Relaxed surfaces of AgPbOBr (P4/nmm)

Miller indices refer to the conventional cell with roughly a = 4.0 Å, c = 14.2 Å. A slab's termination, or an adsorbate's site, needn't be the most stable one. Unless it was free, the lattice is the bulk crystal's, which may come from another functional.

A (001) slab (2 Ag, 2 Br, 2 O and 2 Pb atoms), relaxed in r2SCAN+rVV10 with the first 3 atoms held:
8
Lattice="3.9258 0 0 0 3.9258 0 0 0 23.7826" pbc="T T F"
Ag 0.981 0.981 10.049
Br 2.944 2.944 10.404
Pb 2.944 2.944 14.179
Br 0.981 0.981 7.155
Ag 2.944 2.944 7.589
O 2.944 0.981 15.393
O 0.981 2.944 15.393
Pb 0.981 0.981 16.604

A (001) slab (4 Ag, 4 Br, 4 O and 4 Pb atoms), relaxed in r2SCAN+rVV10 with the first 8 atoms held:
16
Lattice="3.9258 0 0 0 3.9258 0 0 0 36.9195" pbc="T T F"
Pb 2.944 2.944 14.179
O 2.944 0.981 15.376
O 0.981 2.944 15.376
Pb 0.981 0.981 16.573
Br 0.981 0.981 20.347
Ag 2.944 2.944 20.702
Ag 0.981 0.981 23.186
Br 2.944 2.944 23.541
Br 0.981 0.981 6.759
Ag 2.944 2.944 7.428
Ag 0.981 0.981 9.546
Br 2.944 2.944 10.205
Pb 2.944 2.944 27.519
O 2.944 0.981 28.733
O 0.981 2.944 28.733
Pb 0.981 0.981 29.943
